Relaxed structures: C2/c BeP2(110) on C2/m Y2Si2O7(110)

1 cell of BeP2(110) on 2 of Y2Si2O7(110), with [1-10] along [1-12]; the film is strained by +0.8% and −3.8% in the plane and +0.6% along its normal. The learned potential PET-MAD placed the film on the substrate, for up to three pairs of terminations. DFT then relaxed up to 6 Å on each side of the interface, with the rest of the substrate held and the rest of the film rigid, and the same atoms of each slab alone.

The interface (32 Be, 56 O, 64 P, 16 Si and 16 Y atoms), relaxed in r2SCAN+rVV10:
184
Lattice="4.0185 5.6056 0 -5.4169 5.6056 0 0 0 64" pbc="T T F"
O -0.392 2.728 7.363
O -1.091 8.333 7.363
O -2.579 6.006 7.624
O 2.139 6.006 7.624
Y -3.581 4.125 7.975
Y 1.137 4.125 7.975
Si -1.217 1.703 8.307
Si -1.917 7.308 8.307
O -2.35 2.684 9.034
O -3.05 8.289 9.034
O -0.265 1.182 9.564
O -0.964 6.787 9.564
O -4.276 4.527 9.976
O 0.442 4.527 9.976
Si -5.154 5.719 10.683
Si -0.436 5.719 10.683
Y -2.826 3.091 11.178
Y 1.892 3.091 11.178
O -1.676 5.031 11.476
O 3.042 5.031 11.476
O -4.238 6.625 11.684
O 0.48 6.625 11.684
O -1.378 2.363 12.828
O -2.077 7.969 12.828
O 0.746 4.017 12.857
O 0.047 9.623 12.857
Y -2.797 5.892 13.256
Y 1.921 5.892 13.256
Si -0.453 3.362 13.729
Si -1.153 8.968 13.729
O -1.378 4.506 14.437
O -2.077 10.112 14.437
O 0.261 2.48 14.903
O -0.438 8.086 14.903
O -3.517 6.06 15.37
O 1.201 6.06 15.37
Si 0.976 1.598 16.078
Si 0.276 7.204 16.078
Y -2.098 4.674 16.551
Y 2.62 4.674 16.551
O -0.224 0.944 16.949
O -0.923 6.549 16.949
O -3.517 8.203 16.979
O 1.201 8.203 16.979
O -0.678 3.926 18.211
O -3.272 5.58 18.241
O 1.446 5.58 18.241
O -1.378 9.532 18.211
Y -1.398 1.849 18.639
Y -2.098 7.455 18.639
Si -4.472 4.925 19.112
Si 0.246 4.925 19.112
O 0.021 0.463 19.82
O -0.678 6.069 19.82
O -3.757 4.043 20.287
O 0.96 4.043 20.287
O -2.818 7.623 20.753
O 1.9 7.623 20.753
Si -3.043 3.161 21.461
Si 1.675 3.161 21.461
Y -1.398 6.237 21.934
Y 3.319 6.237 21.934
O 0.475 2.506 22.333
O -0.224 8.112 22.333
O -2.119 4.16 22.362
O 2.599 4.16 22.362
O -4.688 5.481 23.514
O 0.022 5.537 23.513
O 2.207 7.124 23.669
O -2.497 7.043 23.759
Y -0.649 3.432 23.994
Y -1.407 9.035 24.051
Si -3.757 6.361 24.517
Si 0.955 6.474 24.476
O 0.819 1.969 25.218
O 0.136 7.716 25.174
O -3.306 5.225 25.643
O 1.5 5.39 25.561
O -1.195 3.703 26.126
O -1.966 9.466 26.257
Si -2.145 4.859 26.767
Si 2.329 4.927 26.921
Y 0.219 2.359 27.245
O -1.419 6.205 27.162
Y -0.521 8.122 27.233
O 2.953 6.265 27.585
O 1.298 4.12 27.865
O -2.861 4.054 28.038
Be -3.338 4.666 29.431
P -3.332 6.811 29.366
P -1.367 9.626 29.576
P -1.306 7.501 29.897
P 0.754 2.062 30.864
Be 0.795 4.107 30.943
Be -1.174 1.314 31.029
P 2.684 4.901 30.951
P -2.719 4.335 31.617
Be -0.76 7.136 31.862
P -0.695 5.053 32.106
P 1.279 7.814 32.108
P -4.119 7.261 33
P -2.073 10.16 33.042
Be -4 5.141 33.178
P -2.074 7.999 33.258
P -0.06 4.595 34.156
P 1.998 7.421 34.153
Be -0.057 2.554 34.429
Be 1.898 5.354 34.425
Be -1.462 7.618 35.24
P -3.446 4.774 35.255
P -1.412 5.53 35.602
P 0.591 8.246 35.605
P 0.661 2.07 36.41
P 2.675 4.963 36.407
Be -4.708 5.587 36.771
P -2.722 8.433 36.756
Be -0.71 5.021 37.599
Be 1.362 7.843 37.601
P -0.693 2.97 37.883
P 1.257 5.776 37.871
P -4.098 5.198 38.764
Be -2.113 8.056 38.759
P -2.058 5.953 39.016
P -0.05 8.66 39.026
P -0.046 2.532 39.931
P 1.966 5.43 39.922
Be 0.012 0.428 40.186
P 1.996 3.287 40.18
P -1.413 5.512 41.064
P 0.655 8.313 41.078
Be -1.395 3.46 41.349
Be 0.552 6.245 41.345
P -4.798 5.66 42.189
Be -2.813 8.504 42.174
P -2.764 6.415 42.535
P -0.761 9.131 42.539
P -0.691 2.956 43.344
P 1.323 5.848 43.341
Be -0.643 0.867 43.705
P 1.343 3.713 43.69
Be -2.061 5.907 44.533
Be 0.011 8.728 44.535
P -2.045 3.856 44.816
P -0.094 6.661 44.805
P -0.033 0.478 45.698
Be 1.952 3.336 45.693
P -3.409 6.838 45.95
P -1.402 9.546 45.96
P -1.397 3.418 46.865
P 0.614 6.316 46.856
P 0.644 4.173 47.114
Be 2.679 6.92 47.12
P -2.765 6.398 47.998
P -0.697 9.198 48.011
Be -2.747 4.346 48.282
Be -0.8 7.131 48.279
P -0.733 0.939 49.123
Be 1.252 3.784 49.108
P -4.115 7.301 49.469
P -2.113 10.017 49.473
P -2.043 3.841 50.278
P -0.029 6.734 50.275
P -0.009 4.599 50.624
Be 2.024 7.358 50.639
Be -3.419 6.81 51.468
Be -1.349 9.625 51.471
P -3.393 4.752 51.727
P -1.444 7.553 51.733
Be 0.563 4.214 52.652
P 2.604 6.987 52.654
P 0.641 2.093 52.912
P 2.632 4.834 52.885
P -2.785 4.296 53.786
P -0.731 7.211 53.795
P -0.763 5.07 54.116
Be 1.327 7.815 54.136
Be -4.29 5.33 54.828
Be -2.314 8.114 54.856
P -2.154 10.133 55.018
P 1.203 1.742 55.064
Be 0.164 4.478 55.924
P 1.833 7.522 56.184
P -0.147 2.536 56.625
P 1.957 5.387 56.557

The strained slab of C2/c BeP2(110) alone (32 Be and 64 P atoms), relaxed in r2SCAN+rVV10:
96
Lattice="4.0185 5.6056 0 -5.4169 5.6056 0 0 0 40.96" pbc="T T F"
P -3.328 6.835 6.804
P -1.422 9.58 6.854
P -1.259 7.427 7.212
Be -3.652 4.894 7.509
P 0.758 2.037 8.364
P 2.725 4.835 8.406
Be -1.152 1.261 8.578
Be 0.823 4.062 8.593
P -2.711 4.3 9.295
Be -0.804 7.175 9.26
P -0.697 5.089 9.637
P 1.266 7.762 9.639
P -4.122 7.259 10.514
P -2.088 10.144 10.544
Be -4.039 5.149 10.768
P -2.063 7.981 10.764
P -0.08 4.602 11.686
P 1.985 7.404 11.691
Be -0.065 2.551 11.95
Be 1.89 5.338 11.952
P -3.464 4.766 12.792
Be -1.48 7.611 12.777
P -1.43 5.522 13.138
P 0.573 8.238 13.142
P 0.643 2.063 13.947
P 2.657 4.955 13.944
Be -4.726 5.579 14.308
P -2.74 8.426 14.293
Be -0.727 5.013 15.136
Be 1.345 7.835 15.138
P -0.711 2.963 15.419
P 1.239 5.768 15.408
P -4.116 5.19 16.301
Be -2.131 8.049 16.296
P -2.075 5.945 16.553
P -0.068 8.653 16.562
P -0.063 2.525 17.468
P 1.948 5.423 17.459
Be -0.006 0.421 17.723
P 1.978 3.28 17.716
P -1.431 5.505 18.601
P 0.637 8.305 18.614
Be -1.413 3.452 18.885
Be 0.534 6.238 18.882
P -4.816 5.652 19.726
Be -2.831 8.496 19.711
P -2.781 6.408 20.072
P -0.779 9.124 20.076
P -0.709 2.948 20.881
P 1.305 5.84 20.878
Be -0.661 0.859 21.242
P 1.325 3.706 21.227
Be -2.079 5.899 22.069
Be -0.007 8.72 22.072
P -0.112 6.654 22.341
P -2.062 3.849 22.353
P -0.051 0.47 23.235
Be 1.934 3.329 23.23
P -3.427 6.831 23.487
P -1.42 9.538 23.496
P -1.415 3.41 24.401
P 0.597 6.308 24.393
P 0.626 4.165 24.65
Be 2.661 6.912 24.657
P -2.783 6.39 25.535
P -0.715 9.191 25.548
Be -2.764 4.338 25.819
Be -0.818 7.123 25.816
Be 1.234 3.776 26.645
P -0.75 0.932 26.66
P -4.133 7.293 27.006
P -2.131 10.009 27.01
P -2.061 3.834 27.815
P -0.047 6.726 27.812
P -0.027 4.591 28.161
Be 2.006 7.35 28.176
Be -3.437 6.802 29.005
Be -1.367 9.618 29.007
P -3.411 4.744 29.263
P -1.462 7.545 29.27
Be 0.545 4.207 30.189
P 2.587 6.979 30.191
P 0.623 2.085 30.449
P 2.615 4.827 30.422
P -2.803 4.288 31.323
P -0.748 7.203 31.332
P -0.78 5.063 31.653
Be 1.31 7.807 31.673
Be -4.308 5.323 32.365
Be -2.332 8.106 32.393
P 1.185 1.734 32.601
P -2.172 10.125 32.555
Be 0.146 4.47 33.46
P 1.815 7.514 33.72
P 1.939 5.379 34.094
P -0.165 2.529 34.162
